Relaxed structures from a DFT study of interstitial F in amorphous In2O3

They can include metastable forms and reference structures, such as a clean host or a free molecule. Learned potentials proposed many of the starting structures, and made any amorphous part.

A periodic cell (FIn72O108, charge -1), relaxed in r2SCAN:
181
Lattice="13.4364 0 0 0 13.4364 0 0 0 13.4364" pbc="T T T"
In 10.404 11.96 0.002
O 1.925 3.822 0.127
O 8.245 11.804 0.218
O 12.656 12.077 0.192
O 12.528 1.866 0.258
O 8.259 2.096 0.308
O 2.779 11.432 0.337
O 11.008 4.115 0.397
O 6.348 7.596 0.392
In 7.267 9.597 0.36
In 2.287 9.281 0.534
In 6.794 3.599 0.593
O 10.943 7.365 0.701
O 0.203 9.492 0.652
O 1.829 7.199 0.778
In 13.335 3.775 0.977
O 8.001 5.367 1.015
O 10.296 0.395 1.138
O 5.638 10.716 1.231
In 13.152 7.346 1.387
In 2.626 13.15 1.497
In 3.693 3.866 1.665
O 10.71 10.821 1.744
O 6.794 0.387 1.838
In 10.242 5.583 1.751
O 4.511 5.806 1.841
In 10.124 8.836 2.144
In 12.875 10.873 2.091
In 12.287 0.946 2.25
In 6.516 6.458 2.21
O 8.158 9.882 2.219
O 3.229 1.848 2.258
O 5.725 3.208 2.27
O 0.907 0.3 2.407
In 8.804 1.27 2.406
O 3.13 8.891 2.442
In 7.176 11.84 2.39
O 1.943 4.729 2.709
O 13.328 2.874 2.842
O 12.386 5.848 2.775
O 12.125 8.809 2.819
In 2.843 6.634 2.853
O 8.877 7.344 2.939
In 4.893 9.754 2.963
O 4.174 12.819 2.979
In 5.213 1.317 3.123
O 10.664 1.782 3.254
O 12.145 12.538 3.277
O 9.732 4.64 3.436
O 1.021 7.609 3.446
O 5.94 8.042 3.592
In 1.641 1.843 3.682
O 0.81 11.019 3.733
In 10.297 11.797 3.725
O 8.602 12.881 3.662
O 7.874 2.177 4.04
In 0.251 4.623 4.08
O 6.914 5.553 4.093
O 6.391 10.832 4.09
In 7.792 9.075 4.169
In 1.852 9.352 4.219
In 12.498 7.501 4.418
O 9.795 9.854 4.379
In 10.308 3.129 4.721
O 4.729 2.739 4.828
In 8.972 6.107 4.753
O 3.773 10.164 4.801
O 3.616 6.179 4.867
O 5.974 0.275 4.951
In 6.765 3.658 5.003
In 4.705 12.05 4.978
O 0.451 0.897 5.139
In 13.351 12.363 5.139
O 1.661 3.368 5.253
In 5.65 6.739 5.404
In 7.952 0.556 5.476
O 10.802 6.873 5.486
O 0.08 6.07 5.617
O 12.138 3.776 5.657
O 11.226 11.996 5.734
O 7.851 7.738 5.774
O 8.847 4.252 5.936
O 12.888 9.129 5.856
In 3.512 4.322 5.982
O 9.77 1.503 6.093
In 11.037 9.883 6.071
O 3.441 13.28 6.137
O 2.061 8.702 6.208
O 5.667 4.869 6.449
In 4.913 1.367 6.511
In 0.067 2.363 6.544
In 4.018 9.464 6.846
O 6.93 2.284 6.885
In 11.701 5.549 6.998
In 1.45 6.819 6.957
O 5.294 11.203 7.046
O 8.412 12.642 7.024
O 5.035 7.746 7.119
O 0.321 11.835 7.157
In 10.519 13.337 7.289
In 9.012 2.861 7.567
O 4.058 2.982 7.604
In 0.706 9.831 7.557
O 9.692 9.93 7.553
O 12.253 1.126 7.72
In 8.879 8.031 7.696
O 2.66 5.398 7.768
In 7.296 11.232 8.03
In 3.526 12.37 8.04
O 10.526 6.799 8.205
O 1.072 2.825 8.292
In 5.985 3.847 8.281
O 10.719 3.992 8.348
O 13.307 6.025 8.35
O 2.748 10.467 8.256
O 7.787 6.416 8.36
O 4.72 0.562 8.526
O 7.149 9.242 8.664
O 1.723 8.085 8.756
O 9.711 1.29 8.933
In 6.062 7.341 8.938
In 13.28 13.094 8.933
O 1.953 0.024 9.045
O 12.597 9.434 8.957
In 2.893 2.016 9.062
O 8.019 3.885 9.121
O 11.214 12.299 9.054
In 9.41 5.533 9.389
In 0.801 4.451 9.509
O 5.127 5.398 9.465
In 10.724 10.285 9.473
In 3.208 6.351 9.579
F 6.241 12.099 9.648
In 11.483 2.454 9.67
In 13.41 7.679 9.9
O 8.74 11.281 9.919
O 4.302 8.121 9.965
O 9.634 8.598 10.101
O 5.868 2.673 10.198
In 2.794 9.564 10.272
In 9.472 13.179 10.308
O 12.93 1.173 10.443
In 5.583 0.525 10.46
O 2.73 3.63 10.556
O 12.591 3.992 10.681
O 1.412 6.127 10.68
In 7.817 9.432 10.701
O 3.652 11.432 10.751
O 3.575 1.103 10.919
In 7.957 2.863 10.931
O 6.836 7.374 10.983
O 0.35 12.107 10.976
O 7.709 0.747 11.157
In 2.291 12.884 11.157
O 10.021 2.915 11.297
In 4.929 4.284 11.303
O 1.039 9.13 11.301
O 12.179 7.135 11.425
O 9.655 5.926 11.47
O 3.896 6.042 11.936
O 11.124 10.301 11.883
O 10.665 0.064 11.977
In 11.605 5.176 12.039
In 10.561 8.195 11.994
O 6.26 9.938 11.978
O 6.983 4.43 12.079
In 5.082 7.81 12.081
In 13.19 10.486 12.182
In 12.993 0.307 12.315
In 2.777 2.366 12.367
O 5.418 13.128 12.446
O 3.653 9.219 12.461
In 7.887 6.418 12.566
In 1.889 5.797 12.69
In 4.657 11.18 12.674
O 8.7 8.51 12.773
O 1.743 0.588 12.902
O 4.623 3.211 13.134
In 7.277 0.161 13.184
In 10.414 2.069 13.162
O 13.272 5.579 13.396

A periodic cell (FIn72O108, charge -1), relaxed in HSE06:
181
Lattice="13.4364 0 0 0 13.4364 0 0 0 13.4364" pbc="T T T"
In 10.417 11.974 0.024
O 1.901 3.827 0.109
O 8.265 11.826 0.245
O 12.659 12.101 0.195
O 12.512 1.878 0.255
O 8.262 2.083 0.34
O 10.991 4.14 0.392
O 6.32 7.573 0.385
In 7.257 9.543 0.366
O 2.829 11.44 0.398
In 6.822 3.593 0.597
In 2.313 9.293 0.565
O 10.976 7.381 0.704
O 0.242 9.537 0.664
O 1.814 7.216 0.769
In 13.325 3.777 0.962
O 7.968 5.379 1.012
O 10.314 0.416 1.148
O 5.662 10.687 1.241
In 13.168 7.354 1.401
In 2.641 13.158 1.531
In 3.681 3.85 1.641
O 6.804 0.36 1.844
In 10.266 5.609 1.771
O 4.483 5.788 1.828
O 10.736 10.832 1.762
In 10.169 8.845 2.147
In 12.893 10.889 2.101
In 12.282 0.954 2.249
O 5.703 3.188 2.219
In 6.465 6.417 2.198
O 8.189 9.845 2.196
O 3.228 1.854 2.278
O 0.909 0.324 2.39
In 8.808 1.254 2.419
In 7.211 11.814 2.368
O 3.159 8.876 2.454
O 1.948 4.729 2.704
O 13.319 2.892 2.829
O 12.408 5.862 2.78
O 12.16 8.806 2.824
In 2.844 6.619 2.865
O 8.983 7.326 2.941
In 4.925 9.729 2.971
O 4.184 12.852 3.001
In 5.237 1.324 3.135
O 10.662 1.75 3.289
O 12.164 12.547 3.285
O 9.753 4.608 3.418
O 1.048 7.616 3.464
O 5.984 8.022 3.572
In 1.629 1.86 3.67
In 10.322 11.808 3.731
O 8.618 12.863 3.656
O 0.8 11.007 3.764
O 7.828 2.146 4.025
In 0.267 4.631 4.077
O 6.929 5.538 4.083
In 7.83 9.053 4.142
O 6.42 10.812 4.066
In 1.875 9.357 4.221
In 12.513 7.498 4.428
O 9.811 9.87 4.38
In 10.338 3.124 4.727
In 8.998 6.08 4.728
O 4.765 2.739 4.835
O 3.676 6.156 4.835
O 3.795 10.165 4.792
O 5.983 0.266 4.976
In 6.786 3.652 5.025
In 4.726 12.047 4.97
O 0.487 0.897 5.146
O 1.672 3.374 5.238
In 13.361 12.377 5.152
In 5.68 6.728 5.403
In 7.958 0.538 5.464
O 10.833 6.798 5.464
O 0.102 6.066 5.615
O 12.15 3.767 5.669
O 7.888 7.719 5.741
O 11.236 12.005 5.737
O 8.855 4.227 5.916
O 12.861 9.099 5.889
In 3.527 4.33 5.97
O 9.75 1.501 6.097
In 11.041 9.909 6.071
O 3.463 13.275 6.125
O 2.064 8.712 6.208
In 4.919 1.368 6.512
In 0.076 2.359 6.542
O 5.683 4.87 6.453
In 4.017 9.471 6.838
O 6.925 2.293 6.9
In 11.699 5.541 7.003
In 1.423 6.834 6.977
O 5.293 11.201 7.035
O 8.412 12.627 7.013
O 5.085 7.786 7.091
O 0.323 11.823 7.159
In 10.513 13.345 7.292
O 9.703 9.894 7.546
In 9.001 2.856 7.564
O 4.051 2.983 7.592
In 0.696 9.828 7.565
O 12.262 1.102 7.688
O 2.697 5.455 7.732
In 8.857 8.022 7.672
In 7.275 11.244 8.027
In 3.5 12.383 8.011
O 10.484 6.78 8.179
O 1.066 2.857 8.282
In 5.971 3.848 8.281
O 2.765 10.473 8.26
O 10.699 3.983 8.354
O 13.294 6.012 8.358
O 7.766 6.444 8.388
O 4.695 0.562 8.523
O 1.668 8.11 8.743
O 7.147 9.257 8.669
O 9.708 1.282 8.933
In 6.038 7.358 8.944
In 13.259 13.101 8.932
O 1.934 0.036 9.032
In 2.878 2.03 9.047
O 12.578 9.443 8.962
O 11.202 12.296 9.044
O 8.01 3.884 9.111
In 9.389 5.535 9.379
In 0.751 4.443 9.538
O 5.12 5.392 9.475
In 10.707 10.288 9.452
In 3.197 6.311 9.585
F 6.231 12.122 9.634
In 11.438 2.464 9.697
In 13.396 7.699 9.91
O 8.734 11.296 9.912
O 4.257 8.097 9.96
O 9.633 8.633 10.138
O 5.856 2.68 10.192
In 2.784 9.567 10.272
In 9.465 13.183 10.317
O 12.876 1.171 10.435
In 5.566 0.538 10.459
O 2.69 3.629 10.537
O 12.546 4 10.698
O 1.402 6.127 10.677
In 7.806 9.443 10.694
O 3.614 11.42 10.798
O 3.562 1.116 10.9
In 7.939 2.861 10.914
O 6.802 7.385 10.992
O 0.344 12.131 10.983
In 2.282 12.903 11.132
O 7.693 0.758 11.164
O 9.984 2.879 11.309
In 4.93 4.282 11.31
O 1.023 9.16 11.283
O 12.141 7.144 11.403
O 9.628 5.895 11.45
O 3.878 6.029 11.934
O 11.139 10.307 11.937
O 10.641 0.056 11.988
In 10.563 8.234 12.013
O 6.282 9.951 11.993
O 6.974 4.407 12.087
In 11.588 5.207 12.051
In 5.056 7.793 12.085
In 13.198 10.511 12.195
In 12.988 0.322 12.313
In 2.752 2.377 12.343
O 5.43 13.118 12.431
O 3.659 9.217 12.48
In 7.879 6.412 12.553
In 1.874 5.805 12.694
In 4.663 11.179 12.685
O 8.694 8.464 12.787
O 1.731 0.601 12.867
O 4.581 3.21 13.107
In 7.275 0.154 13.188
In 10.403 2.076 13.171
O 13.265 5.583 13.397
